Relaxed surfaces of AsLiMg2I2 (P-3m1)

Miller indices refer to the conventional cell with roughly a = 4.2 Å, c = 11.0 Å. A slab's termination, or an adsorbate's site, needn't be the most stable one. Unless it was free, the lattice is the bulk crystal's, which may come from another functional.

A (0001) slab (2 As, 4 I, 2 Li and 4 Mg atoms), relaxed in r2SCAN+rVV10 with the first 6 atoms held:
12
Lattice="4.1887 0 0 0 7.2551 0 0 0 25.344" pbc="T T F"
Mg 2.094 1.209 11.53
Mg 0 4.837 11.53
As 0 0 12.672
As 2.094 3.628 12.672
Mg 0 2.418 13.814
Mg 2.094 6.046 13.814
Li 0 7.15 8.44
I 2.094 1.402 8.779
I 0 4.655 8.844
I 2.094 6.227 16.5
I 0 2.225 16.565
Li 2.094 3.732 16.904

A (0001) slab (1 As, 2 I, 1 Li and 2 Mg atoms), relaxed in r2SCAN+rVV10 with the first 3 atoms held:
6
Lattice="4.1887 0 0 -2.0944 3.6276 0 0 0 23.7011" pbc="T T F"
Mg 2.094 1.209 11.53
As 0 0 12.672
Mg 0 2.418 13.814
Li 0 0 7.397
I 2.094 1.209 8.553
I 0 2.418 16.41

A (10-10) slab (4 As, 8 I, 4 Li and 8 Mg atoms), relaxed in r2SCAN+rVV10:
24
Lattice="4.1887 0 0 0 11.024 0 0 0 27.621" pbc="T T F"
I 0 7.022 6.753
Mg 0 9.516 7.788
Li 2.094 5.718 8.3
As 2.094 10.879 8.414
I 0 3.836 9.3
Mg 0 1.083 9.538
I 2.094 7.12 10.752
Mg 2.094 9.898 10.845
Li 0 5.381 11.898
As 0 0.037 12.017
Mg 2.094 1.135 13.227
I 2.094 3.872 13.186
I 0 7.152 14.435
Mg 0 9.889 14.394
As 2.094 10.987 15.604
Li 2.094 5.643 15.723
Mg 0 1.126 16.776
I 0 3.904 16.869
Mg 2.094 9.941 18.083
I 2.094 7.188 18.321
As 0 0.145 19.207
Li 0 5.306 19.321
Mg 2.094 1.508 19.833
I 2.094 4.002 20.868

A (01-11) slab (10 As, 20 I, 10 Li and 20 Mg atoms), relaxed in r2SCAN+rVV10:
60
Lattice="8.3775 0 0 -2.0944 11.6055 0 0 0 31.549" pbc="T T F"
Li 0 4.75 7.65
I 2.249 3.81 8.519
I 6.128 3.81 8.516
I -0.002 7.349 8.528
I 4.19 7.343 8.519
Mg 0.007 10.045 8.808
Mg 4.182 9.99 8.877
As 2.096 11.489 9.02
As 6.281 11.481 9.015
Mg 2.082 1.372 9.739
Mg 6.296 1.367 9.725
Li 2.188 6.167 10.345
Li 6.19 6.164 10.348
Mg 2.089 11.264 11.635
Mg 6.289 11.261 11.638
I 0 5.124 12.059
I 4.188 5.128 12.156
I 2.095 8.577 12.275
I 6.283 8.577 12.277
As 2.092 1.141 12.396
As 6.286 1.136 12.386
Mg -0.002 2.599 13.131
Mg 4.191 2.573 13.148
Li 0.004 7.42 13.975
Li 4.184 7.456 14.008
Mg 2.086 0.81 15.011
Mg 6.292 0.811 15.004
I 2.091 6.33 15.714
I 6.287 6.325 15.706
As -0.001 2.282 15.767
As 4.19 2.253 15.782
I 0.004 9.811 15.835
I 4.185 9.815 15.843
Mg 2.103 3.725 16.538
Mg 6.275 3.724 16.545
Li 6.287 8.685 17.541
Li 2.09 8.721 17.574
Mg 4.191 1.937 18.418
Mg -0.002 1.963 18.401
As 2.097 3.395 19.153
As 6.281 3.399 19.163
I 0 7.564 19.274
I 4.189 7.564 19.272
I 6.284 11.013 19.393
I 2.094 11.016 19.49
Mg 0.006 4.877 19.914
Mg 4.183 4.88 19.91
Li -0.094 9.974 21.204
Li 4.282 9.977 21.201
Mg 2.107 3.163 21.81
Mg 6.271 3.169 21.824
As -0.002 4.652 22.529
As 4.19 4.66 22.534
Mg 2.088 6.096 22.741
Mg 6.29 6.15 22.672
I 1.94 0.726 23.03
I 6.438 0.726 23.033
I 2.096 8.792 23.021
I 6.282 8.798 23.03
Li 2.094 11.391 23.899

A (01-12) slab (5 As, 10 I, 5 Li and 10 Mg atoms), relaxed in r2SCAN+rVV10:
30
Lattice="4.1887 0 0 0 13.1971 0 0 0 28.6748" pbc="T T F"
I 2.094 3.698 6.861
As 0 13.167 8.366
Li 2.094 5.76 8.464
Mg 2.094 11.709 8.515
Mg 2.094 1.643 8.611
I 2.094 9.047 9.04
I 0 5.826 10.191
Mg 0 0.398 10.932
Li 0 8.606 11.182
As 2.094 2.01 11.333
Mg 0 3.55 11.74
I 0 11.241 12.383
I 2.094 7.878 13.162
Mg 2.094 2.369 13.966
As 0 3.988 14.337
Li 2.094 10.587 14.337
Mg 2.094 5.608 14.709
I 2.094 0.099 15.513
I 0 9.933 16.292
Mg 0 4.427 16.935
As 2.094 5.967 17.342
Li 0 12.568 17.493
Mg 0 7.579 17.743
I 0 2.151 18.484
I 2.094 12.127 19.634
Mg 2.094 6.334 20.064
Li 2.094 2.217 20.21
Mg 2.094 9.465 20.16
As 0 8.007 20.308
I 2.094 4.279 21.813
